Relaxed point defects in BaSr5O6 (C2/m)

Each is one defect in a periodic cell, named by the atoms that it adds and removes. Nearby atoms may have rearranged, and its site needn't be the most stable one. Unless it was free, the lattice is the bulk crystal's, which may come from another functional.

Ag in place of one Sr atom (AgBa4O24Sr19, charge +1), relaxed in HSE06:
48
Lattice="-5.331 5.5471 6.0364 -5.331 -5.5471 6.0364 7.4791 5.5471 6.0214" pbc="T T T"
Sr -1.059 1.872 3.014
O -3.233 -1.932 4.524
O 0.028 -0.009 4.521
O -3.239 1.896 4.524
O -0.02 3.593 4.487
Ba -2.103 -0.014 6.005
Sr -2.083 3.667 6.02
Sr 4.263 3.707 5.992
Sr 1.102 1.815 6.054
O -4.213 -3.654 7.536
O -1.038 1.89 7.549
O -4.212 3.616 7.538
O 2.195 3.618 7.55
O 5.337 5.546 7.519
O -1.038 -1.92 7.551
O -1.145 5.532 7.565
O -4.716 -0.035 7.854
Ag -6.389 -0.067 9.048
Sr 0.015 -0.012 9.042
Sr 3.262 1.876 9.008
Sr -6.392 3.633 9.044
Sr 0.014 3.663 9.04
Sr 3.218 5.53 9.027
Sr 0.013 7.404 9.04
Sr -3.22 -1.905 9.061
Sr -3.227 1.872 9.073
Sr -3.178 5.534 9.055
O -8.064 -0.037 10.242
O -2.053 -0.008 10.496
O 1.069 1.892 10.532
O -5.337 1.961 10.549
O -2.165 3.618 10.529
O 1.179 5.533 10.512
O -2.17 7.452 10.531
O 1.074 9.174 10.525
Ba -4.299 -0.008 12.012
Sr -1.072 1.819 12.026
Sr -7.408 1.842 12.051
Sr -4.225 3.705 12.091
Sr 2.119 3.669 12.06
Ba -1.003 5.537 12.101
Sr 2.106 7.391 12.067
Ba 2.134 11.077 12.072
O -3.128 1.901 13.59
O 0.06 3.601 13.598
O -3.246 5.541 13.625
O 0.034 7.509 13.562
Sr -2.078 3.644 15.053

Ag in place of one Sr atom (AgBa4O24Sr19, atomic moments summing to 1 μB), relaxed in HSE06:
48
Lattice="-5.331 5.5471 6.0364 -5.331 -5.5471 6.0364 7.4791 5.5471 6.0214" pbc="T T T"
Sr -1.072 1.871 3.019
O -3.248 -1.931 4.526
O 0.03 -0.01 4.525
O -3.246 1.898 4.53
O 0.006 3.512 4.565
Ba -2.139 -0.018 6.035
Sr -2.094 3.679 6.013
Sr 4.247 3.707 6.005
Ba -5.335 5.533 6.043
Sr 1.091 1.815 6.057
O 5.306 5.534 7.539
O -4.225 -3.65 7.551
O -1.048 -1.917 7.574
O -1.049 1.886 7.57
O -4.228 3.616 7.55
O 2.174 3.633 7.57
O -1.15 5.534 7.572
O -4.578 -0.018 7.751
Sr 3.256 1.861 9.019
Sr 0.001 3.66 9.048
Sr 3.194 5.535 9.032
Sr -3.248 -1.892 9.075
Ag -6.402 -0.042 9.058
Sr 0.004 -0.012 9.052
Sr -3.249 1.865 9.081
Sr -6.401 3.642 9.059
Sr -3.188 5.53 9.069
Sr 0.004 7.405 9.052
O -8.225 -0.02 10.367
O -2.079 -0.012 10.497
O 1.055 1.89 10.53
O -2.167 3.632 10.535
O 1.155 5.531 10.526
O -2.17 7.435 10.53
O 1.055 9.178 10.528
O -5.321 2.014 10.61
Ba -4.312 -0.013 12.009
Sr -7.423 1.84 12.047
Sr -1.082 1.811 12.045
Sr -4.244 3.708 12.092
Sr 2.102 3.679 12.09
Ba -1.01 5.538 12.129
Sr 2.096 7.383 12.089
O -0.001 3.513 13.534
O -0.005 7.565 13.528
O -3.157 1.889 13.604
O -3.246 5.532 13.638
Sr -2.077 3.653 15.062

Ag in place of one Sr atom (AgBa4O24Sr19, charge -1), relaxed in HSE06:
48
Lattice="-5.331 5.5471 6.0364 -5.331 -5.5471 6.0364 7.4791 5.5471 6.0214" pbc="T T T"
Sr -1.071 1.854 3.021
O -3.24 -1.939 4.508
O 0.088 0.004 4.487
O -3.244 1.904 4.513
O 0.003 3.505 4.568
Ba -2.119 -0.017 6.026
Sr 1.095 1.829 6.048
Sr -2.126 3.687 6.011
Sr 4.241 3.719 6.005
Sr -5.346 -1.853 6.076
Sr -5.366 1.814 6.096
Ba -5.346 5.53 6.052
O -4.227 -3.641 7.564
O -1.031 -1.913 7.59
O -4.306 -0.021 7.55
O -1.028 1.899 7.575
O -4.229 3.608 7.571
O 2.158 3.647 7.567
O -1.142 5.534 7.571
O 5.256 5.552 7.57
Sr -3.245 -1.866 9.039
Sr 0.001 0 9.046
Sr 3.267 1.847 9.035
Sr 3.192 5.532 9.031
Ag -6.465 -0.311 9.099
Sr -3.263 1.837 9.062
Sr -6.402 3.612 9.055
Sr 0.005 3.663 9.053
Sr -3.183 5.536 9.069
Sr 0.002 7.414 9.051
O -8.477 -0.022 10.548
O -2.079 0.004 10.496
O 1.038 1.893 10.523
O -2.15 3.645 10.531
O 1.15 5.535 10.527
O -2.162 7.438 10.526
O 1.04 9.186 10.505
O -5.296 2.075 10.654
Ba -4.333 0.004 11.986
Sr -7.435 1.818 12.024
Sr -1.085 1.832 12.049
Sr -4.231 3.722 12.093
Ba -0.992 5.55 12.149
O 0.004 3.506 13.533
O -0.028 7.62 13.481
O -3.161 1.888 13.609
O -3.242 5.551 13.643
Sr -2.089 3.668 15.094

Ag in place of one Sr atom (AgBa4O24Sr19, charge -2, atomic moments summing to 0.6 μB), relaxed in HSE06:
48
Lattice="-5.331 5.5471 6.0364 -5.331 -5.5471 6.0364 7.4791 5.5471 6.0214" pbc="T T T"
Sr -1.072 1.936 3.006
O 0.142 0.003 4.438
O -3.241 -1.938 4.485
O -3.235 1.934 4.492
O 0.054 3.397 4.662
Ba -2.045 -0.007 5.962
Sr -2.126 3.713 5.983
Sr 4.216 3.726 5.985
Sr -5.335 -1.836 6.084
Sr -5.342 1.828 6.076
Sr 1.13 1.814 6.058
Ba 7.395 5.547 6.078
O -4.127 0.002 7.39
O -1.135 5.549 7.55
O -4.226 -3.614 7.573
O -1.019 -1.902 7.597
O -1.024 1.893 7.594
O -4.23 3.605 7.567
O 2.155 3.657 7.57
O 5.206 5.54 7.6
Sr -3.254 -1.835 9.019
Sr 0.004 0 9.037
Sr -3.254 1.836 9.022
Sr -6.397 3.605 9.05
Sr 0.004 3.668 9.036
Sr 3.185 5.551 9.017
Sr 0.009 7.42 9.045
Ag -6.423 -0.01 9.071
Sr 3.265 1.836 9.055
Sr -3.17 5.539 9.061
O -2.103 -0.002 10.461
O 1.036 1.894 10.482
O -2.138 3.653 10.515
O 1.15 5.539 10.529
O -2.144 7.436 10.507
O 1.037 9.201 10.482
O -8.663 -0.004 10.695
O -5.276 2.143 10.703
Ba -4.361 -0.006 11.947
Sr -7.461 1.834 12.014
Sr -1.112 1.812 12.026
Sr -4.205 3.733 12.087
Ba -0.956 5.551 12.169
O -0.043 3.401 13.413
O -0.042 7.693 13.417
O -3.181 1.89 13.6
O -3.214 5.543 13.656
Sr -2.064 3.699 15.094

Ag in place of one Sr atom (AgBa4O24Sr19, charge -3), loosely relaxed in HSE06:
48
Lattice="-5.331 5.5471 6.0364 -5.331 -5.5471 6.0364 7.4791 5.5471 6.0214" pbc="T T T"
Sr -1.071 1.986 3.007
O 0.191 0.003 4.417
O -3.236 -1.956 4.478
O -3.229 1.953 4.486
O 0.075 3.315 4.74
Ba -1.984 -0.008 5.912
Sr -2.135 3.726 5.973
Sr 4.174 3.744 5.966
Sr -5.323 -1.827 6.092
Sr -5.332 1.819 6.083
Sr 1.168 1.796 6.078
Ba 7.32 5.548 6.134
O -4.018 0.003 7.285
O -1.129 5.551 7.549
O -4.23 -3.599 7.581
O -1.021 -1.889 7.619
O -1.026 1.877 7.615
O -4.235 3.59 7.573
O 2.148 3.659 7.579
O 5.148 5.539 7.629
Sr -3.269 -1.819 8.998
Sr 0.007 0 9.038
Sr -3.266 1.822 9
Sr 0.003 3.658 9.033
Sr 3.173 5.552 9.019
Sr 0.01 7.428 9.047
Ag -6.418 -0.004 9.055
Sr 3.279 1.812 9.081
Sr -6.397 3.556 9.051
Sr -3.162 5.537 9.06
O -2.13 -0.003 10.427
O 1.037 1.881 10.457
O -2.128 3.657 10.508
O 1.143 5.536 10.53
O -2.135 7.431 10.498
O 1.039 9.216 10.457
O -8.787 -0.006 10.82
O -5.259 2.224 10.783
Ba -4.413 -0.008 11.895
Sr -7.473 1.82 12.003
Sr -1.156 1.792 12.005
Sr -4.166 3.75 12.107
Ba -0.905 5.552 12.222
O -0.045 3.311 13.321
O -0.046 7.78 13.328
O -3.189 1.889 13.607
O -3.186 5.543 13.687
Sr -2.052 3.722 15.12
